Relaxed surfaces of CdSnGa2P4 (I-42m)

Miller indices refer to the conventional cell with roughly a = 5.6 Å, c = 11.3 Å. A slab's termination, or an adsorbate's site, needn't be the most stable one. Unless it was free, the lattice is the bulk crystal's, which may come from another functional.

A (110) slab (3 Cd, 6 Ga, 12 P and 3 Sn atoms), relaxed in r2SCAN+rVV10 with the first 8 atoms held:
24
Lattice="6.9225 0 0 -2.3243 6.5206 0 0 0 24.3676" pbc="T T F"
Sn 0 0 11.179
P -0.108 2.5 11.179
Cd 2.299 3.26 11.179
P 2.207 5.783 11.179
Ga 3.461 0 13.174
P 3.548 2.379 13.188
Ga -1.162 3.26 13.174
P -1.075 5.64 13.16
P -0.231 2.642 7.044
P 2.032 5.851 7.044
Cd 6.646 0.195 7.554
Sn 1.978 3.487 7.611
P 3.573 2.362 9.121
Ga -1.129 3.251 9.148
Ga 1.157 6.493 9.148
P -1.063 5.631 9.197
P -0.08 2.456 15.131
P 2.257 5.771 15.131
Sn 2.292 3.265 15.208
Cd -2.206 6.437 15.359
Ga 3.119 0.134 16.727
Ga 5.519 3.537 16.727
P 3.449 2.449 17.299
P -1.111 5.665 17.583

A (103) slab (8 Cd, 16 Ga, 32 P and 8 Sn atoms), relaxed in r2SCAN+rVV10:
64
Lattice="5.6418 0 0 0 20.3591 0 0 0 26.9219" pbc="T T F"
P 4.059 5.185 7.442
Sn 4.89 2.808 7.666
P 4.068 8.948 8.09
P 1.598 18.752 8.103
P 2.225 14.551 8.184
Ga 5.232 6.948 8.422
Ga 2.78 16.797 8.662
Cd 2.76 0.561 8.757
P 1.394 2.759 9.038
Cd 5.085 11.079 8.962
P 3.889 13.392 9.272
Ga 2.753 4.699 9.365
Ga 0.257 14.718 9.716
P 1.416 6.626 9.803
P 4.646 16.711 9.998
Sn 2.738 8.739 10.204
Sn 0.288 18.82 10.254
P 4.389 0.416 10.712
P 1.317 10.78 10.756
Ga 0.087 2.355 11.009
P 4.241 4.253 11.217
Ga 2.827 12.61 11.264
P 1.458 14.439 11.706
Cd 5.549 6.347 11.842
Cd 3.02 16.434 11.969
P 4.113 8.379 12.32
P 1.584 18.483 12.387
Ga 3.006 20.355 12.638
Ga 5.619 10.193 12.678
P 1.531 1.894 12.834
P 4.239 12.085 13.084
Sn 2.829 3.976 13.25
Sn 0.008 14.089 13.672
P 1.418 5.981 13.838
P 4.352 16.171 14.088
Ga 2.799 7.873 14.244
Ga 0.185 18.069 14.284
P 4.405 19.942 14.535
P 1.292 9.686 14.602
Cd 0.199 1.632 14.952
Cd 2.728 11.719 15.08
P 4.279 3.626 15.215
Ga 0.006 5.455 15.658
P 1.42 13.812 15.704
Ga 2.907 15.711 15.912
P 4.138 7.285 16.166
P 1.568 17.65 16.21
Sn 5.559 9.326 16.718
Sn 3.109 19.605 16.668
P 1.825 1.354 16.924
P 4.237 11.439 17.119
Ga 3.078 3.347 17.206
P 1.068 4.674 17.65
Ga 5.574 13.367 17.557
P 4.215 15.307 17.884
Cd 2.264 6.987 17.96
Cd 5.581 17.505 18.165
Ga 5.601 1.269 18.26
Ga 2.411 11.117 18.5
P 5.046 3.515 18.737
P 1.247 9.117 18.832
P 4.419 19.672 18.819
Sn 2.069 15.257 19.255
P 1.238 12.881 19.48

A (102) slab (6 Cd, 12 Ga, 24 P and 6 Sn atoms), relaxed in r2SCAN+rVV10:
48
Lattice="5.6418 0 0 0 15.9794 0 0 0 24.5429" pbc="T T F"
P 1.57 7.917 6.855
P 1.163 4.195 7.071
P 1.416 15.836 7.064
P 1.274 12.054 7.233
Cd 2.494 2.116 7.56
Ga 2.502 5.939 7.712
Sn 2.545 9.977 7.723
Ga 2.53 13.964 7.82
Cd 0.137 7.999 9.044
Sn 0.093 0.05 9.173
Ga 0.133 3.994 9.17
P 4.331 5.924 9.196
P 4.313 2.11 9.321
Ga 0.052 11.989 9.294
P 4.345 13.921 9.251
P 4.323 10.06 9.438
P 1.514 3.947 11.147
P 1.496 11.914 11.196
P 1.438 0.133 11.318
Ga 2.914 2.009 11.268
Sn 2.916 6.024 11.281
P 1.476 8.085 11.266
Cd 2.886 14.047 11.346
Ga 2.891 9.99 11.371
P 4.259 1.925 13.225
Cd 0.065 3.99 13.197
Ga 0.07 8.047 13.172
Ga 0.093 0.048 13.275
P 4.317 6.123 13.347
P 4.296 9.952 13.277
Sn 0.095 12.013 13.262
P 4.335 14.09 13.396
P 1.502 7.977 15.105
Ga 2.872 6.048 15.249
P 1.492 15.927 15.222
P 1.524 4.116 15.292
P 1.51 12.113 15.347
Sn 2.914 2.008 15.37
Ga 2.954 14.043 15.373
Cd 2.958 10.038 15.499
Ga 5.351 4.073 16.722
Sn 5.366 8.06 16.82
Ga 5.323 12.098 16.831
Cd 5.315 15.921 16.983
P 4.095 5.983 17.31
P 4.237 2.201 17.479
P 3.984 13.842 17.472
P 4.391 10.12 17.687

A (211) slab (5 Cd, 10 Ga, 20 P and 5 Sn atoms), relaxed in r2SCAN+rVV10 with the first 14 atoms held:
40
Lattice="6.9225 0 0 0.0252 10.5632 0 0 0 26.3971" pbc="T T F"
P 2.216 2.216 11.171
Ga 3.486 8.303 11.5
P 1.275 9.124 11.819
Sn 2.324 4.531 12.115
P 6.856 5.214 12.394
Ga 1.162 0.759 12.731
P 5.873 1.569 13.077
Cd 0.025 7.55 13.347
P 4.541 8.254 13.634
Ga 5.786 3.778 13.962
P 3.574 4.599 14.282
Sn 4.623 0.005 14.578
P 2.233 0.688 14.856
Ga 3.486 6.796 15.194
P 2.137 3.626 7.295
Sn 4.184 2.419 7.765
P 1.095 0.085 7.932
Ga 3.351 10.524 8.404
P 6.71 6.778 8.507
Cd 2.062 5.741 8.624
Ga 1.132 2.251 8.977
P 5.918 3.215 9.328
Sn 0.167 8.98 9.564
P 4.682 9.693 10.045
Ga 5.857 5.443 10.23
P 3.588 6.115 10.589
Cd 4.663 1.572 10.898
P 1.295 7.607 15.423
Cd 2.443 2.971 15.975
P 6.931 3.782 16.074
Ga 1.22 9.698 16.526
P 5.823 0.181 16.829
Sn 0.141 6.116 17.029
P 4.718 6.911 17.228
Ga 5.385 2.513 17.255
Cd 4.128 9.298 17.996
Ga 3.325 5.402 18.268
P 3.481 3.092 18.375
P 1.785 8.987 18.79
P 1.528 6.762 19.065
